Relaxed point defects in Ga5AsAlSb5 (P3m1)

Each is one defect in a periodic cell, named by the atoms that it adds and removes. Nearby atoms may have rearranged, and its site needn't be the most stable one. Unless it was free, the lattice is the bulk crystal's, which may come from another functional.

One interstitial Sb atom (Al7As7Ga35Sb36, charge +3), relaxed in r2SCAN+rVV10:
85
Lattice="8.5019 7.3628 0 10.6273 -3.6814 0 4.2509 0 -21.047" pbc="T T T"
As 10.633 -1.208 -18.593
As 14.883 -1.219 -18.59
As 8.512 2.463 -18.59
As 12.76 2.474 -18.585
As 17.026 2.466 -18.593
As 21.269 2.471 -18.589
As 14.896 6.151 -18.593
Al 12.75 -2.43 -17.918
Al 6.387 1.249 -17.917
Al 14.895 1.249 -17.939
Al 19.151 1.239 -17.914
Al 10.637 1.25 -17.914
Al 12.774 4.943 -17.92
Al 17.017 4.928 -17.92
Sb 14.884 1.247 -15.267
Sb 12.721 -2.446 -15.222
Sb 19.149 1.234 -15.221
Sb 6.363 1.251 -15.222
Sb 10.631 1.252 -15.217
Sb 16.999 4.915 -15.224
Sb 12.762 4.955 -15.228
Ga 14.841 -1.217 -14.383
Ga 17.007 2.437 -14.361
Ga 12.767 2.48 -14.391
Ga 6.393 -1.21 -14.335
Ga 10.595 -1.213 -14.339
Ga 8.49 2.441 -14.334
Ga 10.627 6.138 -14.318
Sb 10.622 -1.245 -11.652
Sb 14.694 -1.142 -11.739
Sb 17.052 2.272 -11.711
Sb 12.888 2.585 -11.749
Sb 10.656 6.143 -11.672
Sb 6.371 -1.192 -11.645
Sb 8.502 2.484 -11.637
Ga 10.849 1.35 -10.786
Ga 6.165 1.407 -10.769
Ga 16.996 4.686 -10.765
Ga 12.722 -2.487 -10.673
Ga 14.872 1.253 -10.712
Ga 8.586 4.934 -10.665
Ga 12.754 4.981 -10.661
Sb 8.481 0.011 -9.672
Sb 12.748 -2.473 -8.052
Sb 14.839 1.248 -8.082
Sb 10.701 1.255 -8.058
Sb 6.293 1.277 -8.022
Sb 16.996 4.832 -8.013
Sb 8.519 4.924 -8.047
Sb 12.72 4.947 -8.042
Ga 10.646 -1.254 -7.09
Ga 6.345 -1.245 -7.077
Ga 16.988 2.31 -7.061
Ga 8.501 2.469 -7.112
Ga 10.611 6.142 -7.066
Ga 14.742 -1.15 -7.048
Ga 12.831 2.541 -7.035
Sb 6.392 -1.207 -4.454
Sb 10.646 -1.195 -4.462
Sb 8.517 2.471 -4.478
Sb 17.018 2.474 -4.451
Sb 10.64 6.153 -4.453
Sb 4.263 2.476 -4.441
Sb 12.766 2.483 -4.433
Ga 8.527 -2.41 -3.559
Ga 12.758 -2.431 -3.551
Ga 6.404 1.26 -3.557
Ga 8.525 4.933 -3.555
Ga 10.634 1.265 -3.544
Ga 14.9 1.262 -3.543
Ga 12.769 4.958 -3.543
Sb 8.501 -2.435 -0.93
Sb 10.626 1.249 -0.914
Sb 14.882 1.244 -0.915
Sb 2.126 1.251 -0.925
Sb 6.381 1.254 -0.929
Sb 8.505 4.928 -0.925
Sb 12.758 4.937 -0.918
Ga 6.377 -1.215 -0.016
Ga 10.62 -1.226 -0.014
Ga 4.247 2.455 -0.012
Ga 8.495 2.466 -0.007
Ga 12.753 2.465 -0.015
Ga 17.003 2.459 -0.012
Ga 10.624 6.143 -0.015

One interstitial Sb atom (Al7As7Ga35Sb36, charge -1), relaxed in r2SCAN+rVV10:
85
Lattice="8.5019 7.3628 0 10.6273 -3.6814 0 4.2509 0 -21.047" pbc="T T T"
Ga 21.201 2.437 -21.031
Ga 12.758 2.466 -21.025
As 13.704 -0.382 -18.899
Sb 15.101 -2.711 -18.78
As 10.41 -1.269 -18.597
As 8.625 2.339 -18.619
As 16.991 2.312 -18.613
As 20.985 2.433 -18.568
As 12.66 2.698 -18.562
As 14.956 5.897 -18.591
Al 12.526 -2.418 -17.886
Al 19.036 1.056 -17.893
Al 10.726 1.191 -17.914
Al 16.997 4.709 -17.877
Al 12.601 5.146 -17.909
Al 6.833 0.911 -17.755
Al 14.761 1.5 -17.844
Sb 12.787 -2.451 -15.237
Sb 10.697 1.21 -15.223
Sb 19.151 1.19 -15.206
Sb 14.935 1.255 -15.198
Sb 12.787 4.941 -15.228
Sb 17.061 4.878 -15.194
Sb 6.512 1.186 -15.141
Ga 14.943 -1.256 -14.389
Ga 10.678 -1.246 -14.273
Ga 12.791 2.457 -14.304
Ga 10.647 6.124 -14.312
Ga 14.927 6.08 -14.254
Ga 8.6 2.429 -14.231
Ga 17.058 2.429 -14.249
Sb 14.927 -1.248 -11.709
Sb 12.788 2.449 -11.652
Sb 10.66 6.127 -11.659
Sb 6.424 -1.26 -11.616
Sb 10.666 -1.242 -11.627
Sb 8.57 2.441 -11.6
Sb 17.056 2.437 -11.615
Ga 6.421 1.229 -10.751
Ga 14.919 1.216 -10.759
Ga 12.81 -2.449 -10.742
Ga 10.693 1.219 -10.697
Ga 8.559 4.913 -10.707
Ga 12.785 4.912 -10.728
Ga 17.057 4.903 -10.695
Sb 12.79 -2.462 -8.087
Sb 6.41 1.225 -8.102
Sb 10.661 1.212 -8.056
Sb 14.905 1.214 -8.11
Sb 8.531 4.905 -8.072
Sb 12.773 4.903 -8.086
Sb 17.039 4.902 -8.054
Ga 6.391 -1.242 -7.173
Ga 4.284 2.434 -7.175
Ga 8.523 2.437 -7.159
Ga 12.788 2.435 -7.172
Ga 17.017 2.419 -7.164
Ga 10.648 6.114 -7.155
Ga 10.664 -1.258 -7.129
Sb 6.397 -1.229 -4.533
Sb 10.677 -1.243 -4.486
Sb 4.309 2.436 -4.536
Sb 12.805 2.442 -4.536
Sb 17.026 2.429 -4.52
Sb 8.534 2.461 -4.514
Sb 10.658 6.115 -4.517
Ga 8.517 -2.458 -3.629
Ga 2.208 1.215 -3.603
Ga 6.431 1.229 -3.582
Ga 14.911 1.209 -3.592
Ga 10.672 1.257 -3.619
Ga 8.53 4.93 -3.565
Ga 12.79 4.902 -3.605
Sb 8.438 -2.485 -0.995
Sb 2.093 1.232 -0.978
Sb 10.613 1.241 -0.985
Sb 14.869 1.189 -0.95
Sb 12.734 4.895 -0.968
Sb 6.404 1.215 -0.936
Sb 8.48 4.932 -0.915
Ga 6.331 -1.26 -0.015
Ga 10.513 -1.239 -0.049
Ga 4.235 2.382 -0.044
Ga 12.739 2.414 -0.041
Ga 10.625 6.125 -0.013

One interstitial Sb atom (Al7As7Ga35Sb36, charge -3), loosely relaxed in r2SCAN+rVV10:
85
Lattice="8.5019 7.3628 0 10.6273 -3.6814 0 4.2509 0 -21.047" pbc="T T T"
Ga 14.884 -1.18 -20.82
Ga 21.145 2.401 -20.824
Ga 14.956 6.088 -20.848
Sb 4.271 -0.018 -18.889
As 10.943 -1.158 -18.63
As 8.433 2.162 -18.621
As 16.958 2.46 -18.589
As 12.542 2.655 -18.63
As 15.406 5.664 -18.475
As 15.045 -0.563 -18.444
As 20.534 2.265 -18.441
Al 17.554 4.783 -17.95
Al 13.131 -2.043 -17.905
Al 6.588 0.697 -17.895
Al 18.699 0.834 -17.938
Al 10.634 1.22 -17.917
Al 14.705 1.747 -17.912
Al 12.13 5.006 -17.922
Sb 12.777 -2.422 -15.263
Sb 6.398 1.211 -15.255
Sb 12.724 4.911 -15.285
Sb 17.1 4.89 -15.252
Sb 10.629 1.237 -15.214
Sb 19.054 1.171 -15.244
Sb 14.852 1.336 -15.229
Ga 14.892 -1.191 -14.389
Ga 10.586 6.118 -14.407
Ga 14.9 6.091 -14.404
Ga 10.662 -1.227 -14.283
Ga 8.492 2.416 -14.27
Ga 12.721 2.483 -14.262
Ga 17.003 2.455 -14.264
Sb 6.383 -1.259 -11.706
Sb 14.889 -1.224 -11.697
Sb 10.608 6.128 -11.712
Sb 10.633 -1.234 -11.628
Sb 8.502 2.434 -11.62
Sb 17.001 2.444 -11.616
Sb 12.739 2.454 -11.608
Ga 12.775 -2.456 -10.751
Ga 6.368 1.21 -10.751
Ga 10.629 1.227 -10.69
Ga 14.879 1.224 -10.709
Ga 8.516 4.916 -10.717
Ga 12.745 4.942 -10.747
Ga 17.006 4.917 -10.714
Sb 12.746 -2.463 -8.086
Sb 6.36 1.226 -8.088
Sb 14.876 1.223 -8.056
Sb 8.506 4.919 -8.064
Sb 12.743 4.924 -8.084
Sb 17.002 4.912 -8.061
Sb 10.613 1.225 -8.047
Ga 14.856 -1.251 -7.137
Ga 6.368 -1.241 -7.139
Ga 10.626 -1.248 -7.116
Ga 16.998 2.442 -7.116
Ga 8.476 2.45 -7.14
Ga 12.742 2.453 -7.149
Ga 10.622 6.125 -7.103
Sb 6.419 -1.228 -4.499
Sb 10.651 -1.22 -4.467
Sb 4.25 2.442 -4.493
Sb 8.51 2.487 -4.495
Sb 12.771 2.466 -4.509
Sb 17.016 2.461 -4.465
Sb 10.649 6.131 -4.454
Ga 6.399 1.245 -3.591
Ga 14.881 1.228 -3.562
Ga 10.639 1.272 -3.565
Ga 12.808 4.925 -3.551
Ga 8.538 -2.434 -3.497
Ga 2.141 1.236 -3.497
Ga 8.516 4.943 -3.48
Sb 6.378 1.23 -0.964
Sb 8.576 -2.488 -0.851
Sb 2.084 1.199 -0.856
Sb 10.589 1.23 -0.931
Sb 14.854 1.211 -0.932
Sb 12.784 4.904 -0.924
Sb 8.493 4.996 -0.827
Ga 6.443 -1.242 -0.042
Ga 4.223 2.399 -0.036
Ga 12.719 2.428 -0.002
Ga 8.469 2.501 -0.041

One interstitial Sb atom (Al7As7Ga35Sb36, charge +2, atomic moments summing to 0.5 μB), relaxed in r2SCAN+rVV10:
85
Lattice="8.5019 7.3628 0 10.6273 -3.6814 0 4.2509 0 -21.047" pbc="T T T"
As 10.636 -1.209 -18.591
As 14.883 -1.218 -18.593
As 8.513 2.461 -18.59
As 12.76 2.47 -18.594
As 17.024 2.465 -18.593
As 21.266 2.472 -18.597
As 14.893 6.151 -18.586
Al 12.755 -2.433 -17.916
Al 14.893 1.248 -17.933
Al 19.15 1.238 -17.907
Al 6.387 1.251 -17.905
Al 10.639 1.25 -17.902
Al 12.765 4.938 -17.924
Al 17.018 4.926 -17.91
Sb 14.883 1.24 -15.264
Sb 12.73 -2.455 -15.232
Sb 6.363 1.247 -15.214
Sb 10.632 1.245 -15.211
Sb 19.145 1.223 -15.217
Sb 12.744 4.939 -15.246
Sb 16.997 4.913 -15.222
Ga 14.84 -1.219 -14.364
Ga 17.006 2.434 -14.352
Ga 12.769 2.473 -14.374
Ga 10.605 -1.226 -14.333
Ga 8.492 2.431 -14.303
Ga 10.622 6.132 -14.31
Ga 14.869 6.136 -14.345
Sb 10.621 -1.262 -11.657
Sb 6.339 -1.213 -11.673
Sb 14.726 -1.149 -11.723
Sb 17.037 2.279 -11.701
Sb 12.859 2.561 -11.737
Sb 10.643 6.14 -11.664
Sb 8.509 2.461 -11.613
Ga 6.191 1.36 -10.75
Ga 16.971 4.708 -10.79
Ga 12.731 -2.477 -10.685
Ga 10.834 1.296 -10.747
Ga 14.861 1.26 -10.706
Ga 8.573 4.927 -10.673
Ga 12.741 4.963 -10.68
Sb 8.487 -0.037 -9.617
Sb 12.742 -2.452 -8.055
Sb 14.847 1.265 -8.071
Sb 8.548 4.931 -8.052
Sb 12.731 4.965 -8.052
Sb 6.278 1.327 -8.026
Sb 10.751 1.281 -8.039
Sb 16.981 4.819 -8.015
Ga 6.341 -1.2 -7.111
Ga 10.629 -1.238 -7.119
Ga 17.01 2.29 -7.07
Ga 8.521 2.465 -7.141
Ga 10.628 6.159 -7.08
Ga 14.746 -1.143 -7.039
Ga 12.837 2.561 -7.027
Sb 6.391 -1.2 -4.477
Sb 10.648 -1.196 -4.48
Sb 8.52 2.476 -4.496
Sb 17.021 2.476 -4.455
Sb 10.649 6.16 -4.458
Sb 4.251 2.487 -4.428
Sb 12.781 2.5 -4.421
Ga 8.525 -2.4 -3.574
Ga 6.402 1.266 -3.576
Ga 10.643 1.268 -3.566
Ga 8.533 4.94 -3.565
Ga 12.756 -2.424 -3.544
Ga 14.902 1.271 -3.532
Ga 12.778 4.969 -3.538
Sb 8.499 -2.428 -0.939
Sb 14.884 1.248 -0.908
Sb 2.12 1.252 -0.917
Sb 6.378 1.253 -0.939
Sb 10.628 1.253 -0.929
Sb 8.506 4.929 -0.93
Sb 12.755 4.944 -0.912
Ga 6.375 -1.212 -0.012
Ga 10.615 -1.22 -0.014
Ga 4.248 2.455 -0.012
Ga 8.493 2.461 -0.016
Ga 12.75 2.469 -0.016
Ga 17.005 2.467 -0.017
Ga 10.619 6.146 -0.006

One interstitial Al atom (Al8As7Ga35Sb35, charge +1), relaxed in r2SCAN+rVV10:
85
Lattice="8.5019 7.3628 0 10.6273 -3.6814 0 4.2509 0 -21.047" pbc="T T T"
As 10.572 -1.198 -18.637
As 14.873 -1.241 -18.597
As 12.764 2.392 -18.622
As 17.011 2.445 -18.617
As 8.541 2.472 -18.647
As 21.242 2.457 -18.613
As 14.865 6.114 -18.602
Al 12.666 -2.414 -17.944
Al 10.619 1.23 -17.922
Al 14.893 1.225 -17.908
Al 19.122 1.236 -17.91
Al 6.453 1.259 -17.938
Al 12.731 4.833 -17.942
Al 16.999 4.891 -17.906
Al 4.253 0.022 -16.627
Sb 12.7 -2.43 -15.209
Sb 6.432 1.24 -15.214
Sb 10.599 1.239 -15.243
Sb 14.891 1.225 -15.232
Sb 19.108 1.245 -15.232
Sb 12.738 4.86 -15.216
Sb 17.007 4.89 -15.233
Ga 14.877 -1.227 -14.285
Ga 12.751 2.356 -14.262
Ga 16.993 2.445 -14.268
Ga 10.592 6.111 -14.265
Ga 14.892 6.095 -14.282
Ga 10.549 -1.181 -14.245
Ga 8.547 2.499 -14.232
Sb 6.386 -1.227 -11.641
Sb 10.629 -1.227 -11.617
Sb 14.889 -1.229 -11.643
Sb 12.763 2.445 -11.628
Sb 8.513 2.462 -11.608
Sb 17.01 2.452 -11.636
Sb 10.637 6.134 -11.631
Ga 12.77 -2.441 -10.726
Ga 6.384 1.239 -10.72
Ga 10.643 1.241 -10.706
Ga 14.897 1.238 -10.714
Ga 8.511 4.934 -10.713
Ga 12.77 4.92 -10.729
Ga 17.008 4.914 -10.717
Sb 12.756 -2.445 -8.083
Sb 6.379 1.232 -8.076
Sb 10.638 1.231 -8.068
Sb 14.885 1.233 -8.071
Sb 8.506 4.917 -8.073
Sb 12.753 4.913 -8.086
Sb 17.005 4.916 -8.076
Ga 6.369 -1.24 -7.169
Ga 10.625 -1.239 -7.164
Ga 14.875 -1.236 -7.165
Ga 8.504 2.446 -7.171
Ga 12.756 2.45 -7.163
Ga 17.004 2.448 -7.163
Ga 10.627 6.13 -7.169
Sb 6.381 -1.234 -4.524
Sb 10.636 -1.232 -4.518
Sb 4.258 2.456 -4.52
Sb 8.52 2.452 -4.527
Sb 12.769 2.457 -4.52
Sb 17.022 2.455 -4.518
Sb 10.636 6.133 -4.523
Ga 8.512 -2.439 -3.611
Ga 12.767 -2.443 -3.614
Ga 6.396 1.241 -3.636
Ga 10.65 1.237 -3.615
Ga 14.9 1.245 -3.619
Ga 8.519 4.916 -3.611
Ga 12.763 4.922 -3.611
Sb 8.482 -2.446 -0.96
Sb 2.123 1.232 -0.966
Sb 6.371 1.232 -0.996
Sb 10.626 1.225 -0.966
Sb 14.866 1.237 -0.972
Sb 8.492 4.901 -0.96
Sb 12.732 4.909 -0.963
Ga 6.342 -1.227 -0.064
Ga 4.252 2.45 -0.072
Ga 8.488 2.423 -0.052
Ga 16.99 2.443 -0.058
Ga 10.613 -1.25 -0.048
Ga 12.738 2.44 -0.042
Ga 10.602 6.127 -0.047

As in place of one Ga atom (Al7As8Ga34Sb35, charge +2), relaxed in r2SCAN+rVV10:
84
Lattice="8.5019 7.3628 0 10.6273 -3.6814 0 4.2509 0 -21.047" pbc="T T T"
As 10.634 -1.234 -18.597
As 14.879 -1.229 -18.615
As 12.752 2.449 -18.597
As 8.502 2.453 -18.592
As 17.001 2.452 -18.595
As 21.259 2.451 -18.6
As 14.883 6.135 -18.595
Al 12.771 -2.445 -17.954
Al 6.366 1.24 -17.955
Al 14.878 1.22 -17.951
Al 10.628 1.229 -17.918
Al 19.131 1.237 -17.921
Al 12.759 4.912 -17.922
Al 17.009 4.914 -17.914
Sb 12.722 -2.485 -15.217
Sb 6.411 1.22 -15.217
Sb 10.566 1.227 -15.233
Sb 14.858 1.29 -15.219
Sb 19.138 1.282 -15.234
Sb 12.782 4.872 -15.237
Sb 17.005 4.923 -15.224
As 14.867 -1.236 -14.27
Ga 10.602 -1.208 -14.232
Ga 12.668 2.417 -14.235
Ga 8.5 2.519 -14.231
Ga 17.016 2.458 -14.237
Ga 10.673 6.071 -14.233
Ga 14.859 6.091 -14.236
Sb 6.385 -1.252 -11.612
Sb 10.624 -1.218 -11.611
Sb 8.533 2.469 -11.608
Sb 12.735 2.463 -11.611
Sb 17.026 2.463 -11.614
Sb 10.641 6.113 -11.61
Sb 14.891 -1.224 -11.55
Ga 12.723 -2.47 -10.709
Ga 6.444 1.209 -10.723
Ga 10.642 1.236 -10.668
Ga 14.886 1.303 -10.713
Ga 8.51 4.926 -10.679
Ga 12.767 4.923 -10.672
Ga 17.019 4.92 -10.685
Sb 12.762 -2.444 -8.059
Sb 6.367 1.237 -8.074
Sb 14.874 1.221 -8.066
Sb 8.504 4.918 -8.05
Sb 17.002 4.913 -8.052
Sb 10.621 1.231 -8.039
Sb 12.75 4.909 -8.042
Ga 6.367 -1.234 -7.15
Ga 16.995 2.442 -7.151
Ga 10.622 -1.241 -7.144
Ga 14.875 -1.238 -7.135
Ga 8.489 2.45 -7.148
Ga 12.747 2.441 -7.139
Ga 10.623 6.129 -7.139
Sb 6.378 -1.226 -4.506
Sb 10.635 -1.235 -4.501
Sb 4.257 2.448 -4.494
Sb 8.502 2.449 -4.504
Sb 12.761 2.447 -4.496
Sb 17.001 2.447 -4.505
Sb 10.63 6.13 -4.496
Ga 8.507 -2.443 -3.609
Ga 12.762 -2.447 -3.595
Ga 6.389 1.237 -3.592
Ga 10.635 1.237 -3.605
Ga 14.887 1.235 -3.591
Ga 8.506 4.917 -3.603
Ga 12.764 4.918 -3.598
Sb 8.5 -2.447 -0.959
Sb 10.623 1.244 -0.957
Sb 8.499 4.915 -0.951
Sb 2.127 1.233 -0.948
Sb 6.371 1.235 -0.944
Sb 14.874 1.236 -0.942
Sb 12.752 4.918 -0.946
Ga 10.619 -1.229 -0.06
Ga 6.373 -1.237 -0.036
Ga 4.24 2.448 -0.029
Ga 8.491 2.446 -0.034
Ga 12.741 2.449 -0.034
Ga 16.997 2.449 -0.038
Ga 10.619 6.127 -0.034

Al in place of one As atom (Al8As6Ga35Sb35, charge -1, atomic moments summing to 0.5 μB), relaxed in r2SCAN+rVV10:
84
Lattice="8.5019 7.3628 0 10.6273 -3.6814 0 4.2509 0 -21.047" pbc="T T T"
Ga 14.871 -1.22 -20.942
As 10.617 -1.217 -18.596
As 8.519 2.411 -18.583
As 21.209 2.421 -18.592
As 12.752 2.513 -18.584
As 17.033 2.465 -18.588
As 14.909 6.069 -18.59
Al 14.895 -1.216 -18.51
Al 12.705 -2.493 -17.894
Al 6.402 1.152 -17.888
Al 10.661 1.243 -17.902
Al 19.114 1.183 -17.899
Al 14.871 1.276 -17.894
Al 12.734 4.936 -17.902
Al 17.029 4.893 -17.903
Sb 12.725 -2.459 -15.206
Sb 6.408 1.209 -15.197
Sb 10.638 1.24 -15.209
Sb 19.121 1.229 -15.206
Sb 14.881 1.286 -15.197
Sb 12.746 4.919 -15.208
Sb 17.001 4.921 -15.211
Ga 10.614 -1.224 -14.271
Ga 14.881 -1.22 -14.344
Ga 8.507 2.445 -14.269
Ga 12.75 2.456 -14.261
Ga 17.004 2.461 -14.265
Ga 10.619 6.127 -14.275
Ga 14.869 6.122 -14.264
Sb 14.879 -1.233 -11.677
Sb 6.382 -1.243 -11.62
Sb 10.627 -1.227 -11.624
Sb 8.515 2.447 -11.625
Sb 12.749 2.454 -11.617
Sb 17.019 2.453 -11.623
Sb 10.632 6.128 -11.628
Ga 12.767 -2.441 -10.728
Ga 6.376 1.24 -10.741
Ga 10.637 1.235 -10.695
Ga 14.889 1.229 -10.737
Ga 8.514 4.914 -10.712
Ga 12.759 4.92 -10.707
Ga 17.015 4.917 -10.701
Sb 12.753 -2.446 -8.076
Sb 6.372 1.236 -8.09
Sb 10.621 1.23 -8.051
Sb 14.874 1.228 -8.087
Sb 8.498 4.916 -8.07
Sb 12.749 4.916 -8.066
Sb 17.001 4.912 -8.055
Ga 6.365 -1.228 -7.154
Ga 14.875 -1.236 -7.155
Ga 8.485 2.45 -7.155
Ga 12.751 2.445 -7.155
Ga 16.989 2.435 -7.153
Ga 10.617 6.127 -7.153
Ga 10.623 -1.242 -7.134
Sb 6.375 -1.224 -4.511
Sb 10.636 -1.234 -4.494
Sb 4.26 2.441 -4.51
Sb 12.768 2.446 -4.514
Sb 17.001 2.442 -4.51
Sb 8.503 2.451 -4.514
Sb 10.625 6.119 -4.512
Ga 8.494 -2.454 -3.594
Ga 2.147 1.217 -3.585
Ga 6.391 1.239 -3.576
Ga 14.885 1.222 -3.578
Ga 10.636 1.254 -3.597
Ga 8.502 4.912 -3.58
Ga 12.761 4.912 -3.588
Sb 8.519 -2.432 -0.968
Sb 2.1 1.245 -0.963
Sb 10.615 1.208 -0.975
Sb 6.377 1.242 -0.938
Sb 14.87 1.227 -0.94
Sb 8.498 4.924 -0.941
Sb 12.753 4.907 -0.948
Ga 6.383 -1.234 -0.014
Ga 4.232 2.437 -0.001
Ga 12.726 2.439 -0.007
Ga 8.517 2.46 -0.004
Ga 16.988 2.472 -0.011
Ga 10.631 6.149 -0.009

Sb in place of one Ga atom (Al16As16Ga79Sb81, charge +2), relaxed in r2SCAN+rVV10:
192
Lattice="17.0038 0 0 8.5019 14.7257 0 0 0 21.047" pbc="T T T"
Ga 8.505 2.454 0
Ga 12.752 2.454 -0.001
Ga 6.379 6.136 0
Ga 10.627 6.133 0.003
Ga 14.875 6.134 -0.001
Ga 8.501 9.813 -0.001
Ga 12.752 9.813 -0.001
Ga 17.004 9.816 0.003
Ga 21.257 9.816 0.003
Ga 19.13 13.499 0.002
As 4.253 2.455 2.47
As 8.504 2.454 2.471
As 12.751 2.453 2.471
As 17.002 2.455 2.469
As 6.378 6.136 2.471
As 10.627 6.133 2.475
As 14.875 6.136 2.47
As 19.129 6.138 2.467
As 8.502 9.812 2.47
As 12.753 9.812 2.47
As 17.004 9.817 2.474
As 21.255 9.817 2.474
As 10.628 13.495 2.469
As 14.881 13.497 2.467
As 19.13 13.497 2.474
As 23.379 13.497 2.467
Al 2.126 1.227 3.145
Al 6.382 1.227 3.157
Al 10.628 1.226 3.171
Al 14.875 1.226 3.157
Al 4.252 4.915 3.156
Al 8.502 4.909 3.171
Al 12.753 4.908 3.17
Al 17.004 4.915 3.153
Al 6.376 8.591 3.171
Al 10.628 8.589 3.17
Al 14.88 8.591 3.169
Al 19.13 8.594 3.168
Al 8.499 12.268 3.155
Al 12.758 12.268 3.153
Al 17.007 12.272 3.169
Al 21.255 12.271 3.169
Sb 2.124 1.222 5.844
Sb 6.394 1.215 5.841
Sb 14.861 1.215 5.841
Sb 4.25 4.928 5.84
Sb 17.002 4.929 5.837
Sb 19.13 8.595 5.848
Sb 8.486 12.254 5.839
Sb 12.772 12.255 5.837
Sb 17.011 12.267 5.849
Sb 21.251 12.266 5.849
Sb 10.627 1.222 5.852
Sb 8.5 4.905 5.852
Sb 12.751 4.905 5.851
Sb 6.374 8.588 5.851
Sb 10.627 8.582 5.851
Sb 14.882 8.59 5.85
Ga 4.259 2.459 6.694
Ga 16.992 2.46 6.694
Ga 10.628 13.48 6.694
Ga 8.507 2.455 6.775
Ga 12.745 2.454 6.774
Ga 6.381 6.137 6.775
Ga 10.626 6.13 6.777
Ga 14.87 6.137 6.77
Ga 19.127 6.144 6.763
Ga 8.502 9.804 6.773
Ga 12.752 9.805 6.77
Ga 17.004 9.816 6.773
Ga 21.255 9.815 6.775
Ga 14.885 13.49 6.763
Ga 19.131 13.497 6.776
Ga 23.375 13.49 6.764
Sb 4.396 2.542 9.37
Sb 8.508 2.46 9.423
Sb 12.745 2.461 9.422
Sb 16.852 2.564 9.37
Sb 6.384 6.131 9.423
Sb 10.629 6.133 9.423
Sb 14.868 6.138 9.419
Sb 19.132 6.168 9.409
Sb 8.506 9.795 9.42
Sb 12.753 9.802 9.418
Sb 17.006 9.821 9.417
Sb 21.261 9.823 9.418
Sb 10.647 13.301 9.37
Sb 14.906 13.491 9.409
Sb 19.139 13.499 9.42
Sb 23.38 13.491 9.41
Ga 10.629 1.219 10.347
Ga 6.368 8.59 10.347
Ga 14.893 8.596 10.348
Ga 19.134 8.617 10.349
Ga 17.028 12.266 10.349
Ga 21.254 12.269 10.349
Sb 2.119 1.219 10.357
Ga 6.431 1.186 10.382
Ga 14.828 1.189 10.378
Ga 8.508 4.91 10.351
Ga 12.75 4.909 10.353
Ga 4.235 4.98 10.385
Ga 17.021 4.997 10.391
Ga 10.631 8.581 10.352
Ga 8.449 12.232 10.38
Ga 12.842 12.237 10.39
Sb 6.397 1.21 13.013
Sb 10.626 1.221 12.99
Sb 14.853 1.212 13.01
Sb 4.248 4.933 13.014
Sb 8.502 4.905 12.991
Sb 12.748 4.907 12.992
Sb 16.999 4.938 13.02
Sb 6.371 8.587 12.989
Sb 10.627 8.578 12.992
Sb 14.884 8.59 12.991
Sb 19.13 8.593 12.992
Sb 8.481 12.247 13.012
Sb 12.778 12.248 13.019
Sb 17.009 12.268 12.992
Sb 21.253 12.267 12.991
Sb 2.12 1.219 13.204
Ga 4.319 2.491 13.929
Ga 8.518 2.46 13.92
Ga 12.732 2.461 13.92
Ga 16.926 2.496 13.928
Ga 6.392 6.143 13.92
Ga 10.624 6.129 13.918
Ga 14.853 6.147 13.923
Ga 19.128 6.154 13.939
Ga 8.5 9.786 13.921
Ga 12.751 9.786 13.923
Ga 17.005 9.816 13.915
Ga 21.255 9.816 13.915
Ga 10.627 13.405 13.931
Ga 14.895 13.485 13.937
Ga 19.13 13.497 13.914
Ga 23.366 13.486 13.933
Sb 4.256 2.458 16.573
Sb 8.506 2.456 16.562
Sb 12.752 2.457 16.562
Sb 17.001 2.459 16.572
Sb 6.38 6.138 16.563
Sb 10.628 6.135 16.562
Sb 14.876 6.139 16.565
Sb 19.13 6.142 16.576
Sb 8.505 9.812 16.564
Sb 12.755 9.811 16.565
Sb 17.006 9.82 16.559
Sb 21.256 9.82 16.558
Sb 10.63 13.492 16.574
Sb 14.883 13.498 16.574
Sb 19.132 13.501 16.558
Sb 23.381 13.498 16.572
Ga 2.127 1.227 17.472
Ga 6.387 1.227 17.479
Ga 10.63 1.226 17.477
Ga 14.872 1.227 17.479
Ga 4.255 4.919 17.48
Ga 8.504 4.91 17.479
Ga 12.753 4.91 17.479
Ga 17.003 4.92 17.48
Ga 6.375 8.593 17.477
Ga 10.63 8.587 17.481
Ga 14.884 8.593 17.479
Ga 19.132 8.601 17.48
Ga 8.498 12.264 17.48
Ga 12.762 12.264 17.48
Ga 17.013 12.271 17.479
Ga 21.252 12.271 17.478
Sb 2.127 1.226 20.114
Sb 6.379 1.227 20.122
Sb 10.629 1.226 20.12
Sb 14.879 1.227 20.121
Sb 4.253 4.909 20.122
Sb 8.503 4.907 20.121
Sb 12.752 4.907 20.121
Sb 17.004 4.909 20.122
Sb 6.376 8.589 20.119
Sb 10.628 8.586 20.123
Sb 14.881 8.589 20.122
Sb 19.131 8.593 20.122
Sb 8.503 12.269 20.122
Sb 12.755 12.269 20.123
Sb 17.008 12.27 20.122
Sb 21.254 12.27 20.121
Ga 4.252 2.454 21.041
Ga 17.004 2.453 21.041
Ga 19.13 6.137 21.041
Ga 10.628 13.498 21.04
Ga 14.881 13.497 21.042
Ga 23.379 13.497 21.042
